Relaxed structures: NaYOsH6

In NaYOsH6 at 8 GPa, every Y atom was replaced by Sc or Ce. Each began in the structure of NaYOsH6, and the atoms and the lattice relaxed at 8 GPa within its symmetry.

NaYOsH6 (F-43m), at 8 GPa, relaxed in PBEsol (GPAW):
{"group": "F-43m", "cell": {"a": 6.754}, "sites": [["H", "24g", 0.0023, 0.25, 0.75], ["Na", "4a", 0, 0, 0], ["Os", "4c", 0.25, 0.25, 0.25], ["Y", "4b", 0, 0, 0.5]]}

NaYOsH6 (F-43m), at 8 GPa, relaxed in LDA (VASP):
{"group": "F-43m", "cell": {"a": 6.722}, "sites": [["H", "24g", 0.0043, 0.25, 0.75], ["Na", "4a", 0, 0, 0], ["Os", "4c", 0.25, 0.25, 0.25], ["Y", "4b", 0, 0, 0.5]]}

NaYOsH6 (F-43m), at 8 GPa, relaxed in HSE06 (our DFT code):
{"group": "F-43m", "cell": {"a": 6.807}, "sites": [["H", "24g", 0.0002, 0.25, 0.25], ["Na", "4a", 0, 0, 0], ["Os", "4c", 0.25, 0.25, 0.25], ["Y", "4b", 0, 0, 0.5]]}

NaYOsH6 (F-43m), at 8 GPa, relaxed in HISS (our DFT code):
{"group": "F-43m", "cell": {"a": 6.802}, "sites": [["H", "24g", 0.0005, 0.25, 0.25], ["Na", "4a", 0, 0, 0], ["Os", "4c", 0.25, 0.25, 0.25], ["Y", "4b", 0, 0, 0.5]]}

NaScOsH6 (F-43m), at 8 GPa, relaxed in PBEsol (GPAW):
{"group": "F-43m", "cell": {"a": 6.525}, "sites": [["H", "24g", 0.0104, 0.25, 0.75], ["Na", "4a", 0, 0, 0], ["Os", "4c", 0.25, 0.25, 0.25], ["Sc", "4b", 0, 0, 0.5]]}

NaScOsH6 (F-43m), at 8 GPa, relaxed in r2SCAN (our DFT code):
{"group": "F-43m", "cell": {"a": 6.58}, "sites": [["H", "24g", 0.0071, 0.25, 0.75], ["Na", "4a", 0, 0, 0], ["Os", "4c", 0.25, 0.25, 0.25], ["Sc", "4b", 0, 0, 0.5]]}

NaScOsH6 (F-43m), at 8 GPa, relaxed in HSE06 (our DFT code):
{"group": "F-43m", "cell": {"a": 6.571}, "sites": [["H", "24g", 0.0077, 0.25, 0.75], ["Na", "4a", 0, 0, 0], ["Os", "4c", 0.25, 0.25, 0.25], ["Sc", "4b", 0, 0, 0.5]]}

NaScOsH6 (F-43m), at 8 GPa, relaxed in LDA (SIESTA):
{"group": "F-43m", "cell": {"a": 6.478}, "sites": [["H", "24g", 0.0123, 0.25, 0.75], ["Na", "4a", 0, 0, 0], ["Os", "4c", 0.25, 0.25, 0.25], ["Sc", "4b", 0, 0, 0.5]]}

NaCeOsH6 (F-43m), at 8 GPa, spin-polarized, relaxed in PBEsol (GPAW):
{"group": "F-43m", "cell": {"a": 6.905}, "sites": [["Ce", "4b", 0, 0, 0.5], ["H", "24g", 0.0017, 0.25, 0.25], ["Na", "4a", 0, 0, 0], ["Os", "4c", 0.25, 0.25, 0.25]]}

NaCeOsH6 (F-43m), at 8 GPa, spin-polarized, relaxed in LDA (VASP):
{"group": "F-43m", "cell": {"a": 6.873}, "sites": [["Ce", "4b", 0, 0, 0.5], ["H", "24g", 0.0002, 0.25, 0.75], ["Na", "4a", 0, 0, 0], ["Os", "4c", 0.25, 0.25, 0.25]]}

NaCeOsH6 (F-43m), at 8 GPa, spin-polarized, relaxed in r2SCAN (our DFT code):
{"group": "F-43m", "cell": {"a": 7.016}, "sites": [["Ce", "4b", 0, 0, 0.5], ["H", "24g", 0.0066, 0.25, 0.25], ["Na", "4a", 0, 0, 0], ["Os", "4c", 0.25, 0.25, 0.25]]}

NaCeOsH6 (F-43m), at 8 GPa, spin-polarized, relaxed in HSE06 (our DFT code):
{"group": "F-43m", "cell": {"a": 7.011}, "sites": [["Ce", "4b", 0, 0, 0.5], ["H", "24g", 0.0063, 0.25, 0.25], ["Na", "4a", 0, 0, 0], ["Os", "4c", 0.25, 0.25, 0.25]]}

NaCeOsH6 (F-43m), at 8 GPa, spin-polarized, relaxed in HISS (our DFT code):
{"group": "F-43m", "cell": {"a": 7.012}, "sites": [["Ce", "4b", 0, 0, 0.5], ["H", "24g", 0.0068, 0.25, 0.25], ["Na", "4a", 0, 0, 0], ["Os", "4c", 0.25, 0.25, 0.25]]}
